Relaxed structures: I4/mmm Tb2O2Te(103) on P4/nmm LaOCl(001)

2 cells of Tb2O2Te(103) on 4 of LaOCl(001), with [010] along [100]; the film is strained by +4.7% and −4.2% in the plane and +0.6% along its normal. The learned potential PET-MAD placed the film on the substrate, for up to three pairs of terminations. DFT then relaxed up to 6 Å on each side of the interface, with the rest of the substrate held and the rest of the film rigid, and the same atoms of each slab alone.

The interface (24 Cl, 24 La, 56 O, 32 Tb and 16 Te atoms), relaxed in r2SCAN+rVV10:
152
Lattice="4.0991 0 0 0 16.3965 0 0 0 56" pbc="T T F"
Cl 2.048 0.003 6.934
Cl 2.048 4.102 6.934
Cl 2.048 8.201 6.934
Cl 2.048 12.3 6.934
La 0.003 2.049 8.347
La 0.003 6.148 8.347
La 0.003 10.247 8.347
La 0.003 14.346 8.347
O 0.005 0.001 9.562
O 2.054 2.05 9.559
O 0.005 4.1 9.562
O 2.054 6.149 9.559
O 0.005 8.199 9.562
O 2.054 10.248 9.559
O 0.005 12.298 9.562
O 2.054 14.347 9.559
La 2.052 0.002 10.769
La 2.052 4.101 10.769
La 2.052 8.2 10.769
La 2.052 12.299 10.769
Cl 0 2.05 12.122
Cl 0 6.149 12.122
Cl 0 10.248 12.122
Cl 0 14.347 12.122
Cl 2.05 0 13.925
Cl 2.05 4.099 13.925
Cl 2.05 8.198 13.925
Cl 2.05 12.297 13.925
La 0 2.05 15.256
La 0 6.149 15.256
La 0 10.248 15.256
La 0 14.347 15.256
O 0 0 16.468
O 2.05 2.05 16.468
O 0 4.099 16.468
O 2.05 6.149 16.468
O 0 8.198 16.468
O 2.05 10.248 16.468
O 0 12.297 16.468
O 2.05 14.347 16.468
La 2.05 0 17.68
La 2.05 4.099 17.68
La 2.05 8.198 17.68
La 2.05 12.297 17.68
Cl 0 2.05 19.011
Cl 0 6.149 19.011
Cl 0 10.248 19.011
Cl 0 14.347 19.011
Cl 2.05 0 20.814
Cl 2.05 4.099 20.814
Cl 2.05 8.198 20.814
Cl 2.05 12.297 20.814
La 4.041 6.148 22.137
La 0.061 14.346 22.137
La 4.083 2.062 22.152
La 0.019 10.26 22.152
O 1.971 6.155 23.334
O 2.131 14.354 23.334
O 0.032 0.015 23.366
O 2.03 2.057 23.393
O 4.039 4.095 23.361
O 4.07 8.213 23.366
O 2.072 10.255 23.393
O 0.063 12.293 23.361
La 2.099 0 24.564
La 1.932 4.124 24.6
La 2.004 8.198 24.564
La 2.171 12.322 24.6
Cl 3.881 6.143 25.72
Cl 0.223 14.341 25.72
Cl 4.041 2.068 25.943
Cl 0.062 10.266 25.943
O 1.462 4.388 27.49
O 2.643 12.586 27.49
Tb 3.476 5.201 28.253
Te 1.591 7.792 28.324
Tb 0.629 13.399 28.253
Te 2.514 15.99 28.323
Tb 1.261 2.395 28.448
Tb 2.845 10.593 28.448
O 3.306 3.141 29.082
O 0.8 11.339 29.082
O 1.138 1.939 30.617
O 2.968 10.137 30.617
Te 0.856 5.37 31.221
Tb 3.008 8.011 31.25
Te 3.25 13.568 31.221
Tb 1.099 16.209 31.25
Tb 3.199 2.678 31.288
Tb 0.907 10.876 31.288
O 3.138 0.567 31.961
O 0.968 8.765 31.962
O 3.078 7.515 33.429
O 1.028 15.713 33.429
Tb 3.079 0.05 34.142
Te 1.031 2.741 34.133
Tb 3.077 5.441 34.118
Tb 1.029 8.248 34.142
Te 3.08 10.939 34.133
Tb 1.028 13.64 34.118
O 1.027 6.176 34.83
O 3.077 14.374 34.83
O 3.078 4.937 36.293
O 1.028 13.135 36.293
Te 1.031 0.163 36.997
Tb 3.077 2.863 36.982
Tb 1.029 5.67 37.006
Te 3.08 8.361 36.997
Tb 1.028 11.061 36.982
Tb 3.079 13.868 37.006
O 1.027 3.597 37.694
O 3.077 11.796 37.694
O 3.078 2.359 39.157
O 1.028 10.557 39.157
Tb 3.077 0.285 39.846
Tb 1.028 8.483 39.846
Tb 1.029 3.092 39.87
Te 3.08 5.783 39.861
Tb 3.079 11.29 39.87
Te 1.031 13.981 39.861
O 1.027 1.019 40.558
O 3.077 9.217 40.558
O 1.028 7.979 42.021
O 3.078 16.177 42.021
Tb 1.029 0.514 42.734
Te 3.08 3.205 42.725
Tb 1.028 5.905 42.71
Tb 3.079 8.712 42.734
Te 1.031 11.403 42.725
Tb 3.077 14.104 42.71
O 3.077 6.639 43.422
O 1.027 14.838 43.422
O 1.028 5.381 44.859
O 3.078 13.579 44.859
Tb 1.028 3.285 45.5
Tb 3.077 11.483 45.5
Te 3.086 0.575 45.622
Tb 3.079 6.135 45.592
Te 1.037 8.774 45.622
Tb 1.029 14.333 45.592
O 3.077 4.01 46.179
O 1.027 12.209 46.179
O 1.029 2.797 47.69
O 3.078 10.995 47.69
Tb 3.079 3.58 48.306
Tb 1.029 11.779 48.306
Tb 1.021 0.775 48.458
Te 1.027 6.173 48.494
Tb 3.071 8.973 48.458
Te 3.076 14.372 48.494
O 3.079 1.536 49.094
O 1.029 9.735 49.094

The strained slab of I4/mmm Tb2O2Te(103) alone (32 O, 32 Tb and 16 Te atoms), relaxed in r2SCAN+rVV10:
80
Lattice="4.0991 0 0 0 16.3965 0 0 0 34.56" pbc="T T F"
O 1.031 4.458 6.577
O 3.08 12.656 6.577
Tb 3.08 5.223 7.215
Te 1.029 8.008 7.186
Tb 1.031 13.422 7.215
Te 3.078 16.206 7.186
Tb 1.03 2.389 7.356
Tb 3.08 10.588 7.356
O 3.08 3.183 7.984
O 1.03 11.381 7.984
O 1.03 1.978 9.503
O 3.08 10.176 9.503
Te 1.031 5.39 10.084
Tb 3.079 8.037 10.091
Te 3.08 13.588 10.084
Tb 1.03 16.236 10.091
Tb 3.08 2.708 10.183
Tb 1.03 10.906 10.183
O 3.08 0.596 10.829
O 1.03 8.794 10.829
O 3.079 7.543 12.282
O 1.03 15.742 12.282
Tb 3.08 0.079 12.995
Te 1.032 2.77 12.986
Tb 3.079 5.47 12.971
Tb 1.031 8.277 12.995
Te 3.082 10.968 12.986
Tb 1.029 13.668 12.971
O 1.029 6.204 13.683
O 3.078 14.402 13.683
O 3.079 4.965 15.146
O 1.03 13.163 15.146
Te 1.032 0.191 15.85
Tb 3.079 2.892 15.835
Te 3.082 8.39 15.85
Tb 1.029 11.09 15.835
Tb 1.031 5.699 15.859
Tb 3.08 13.897 15.859
O 1.029 3.626 16.548
O 3.078 11.824 16.548
O 3.079 2.387 18.01
O 1.03 10.585 18.01
Tb 3.079 0.314 18.699
Tb 1.031 3.121 18.723
Te 3.082 5.812 18.714
Tb 1.029 8.512 18.699
Tb 3.08 11.319 18.723
Te 1.032 14.01 18.714
O 1.029 1.048 19.412
O 3.078 9.246 19.412
O 1.03 8.007 20.874
O 3.079 16.205 20.874
Tb 1.031 0.542 21.587
Te 3.082 3.233 21.578
Tb 1.029 5.934 21.563
Tb 3.08 8.741 21.587
Te 1.032 11.432 21.578
Tb 3.079 14.132 21.563
O 3.078 6.668 22.276
O 1.029 14.866 22.276
O 1.03 5.41 23.712
O 3.079 13.608 23.712
Tb 1.029 3.313 24.353
Tb 3.08 6.163 24.445
Tb 3.079 11.511 24.353
Tb 1.031 14.362 24.445
Te 3.088 0.604 24.475
Te 1.038 8.802 24.475
O 3.078 4.039 25.032
O 1.029 12.237 25.032
O 1.03 2.825 26.543
O 3.08 11.023 26.543
Tb 3.08 3.609 27.159
Tb 1.031 11.807 27.159
Tb 1.023 0.804 27.311
Te 1.028 6.202 27.347
Tb 3.072 9.002 27.311
Te 3.078 14.4 27.347
O 3.08 1.565 27.948
O 1.031 9.763 27.948
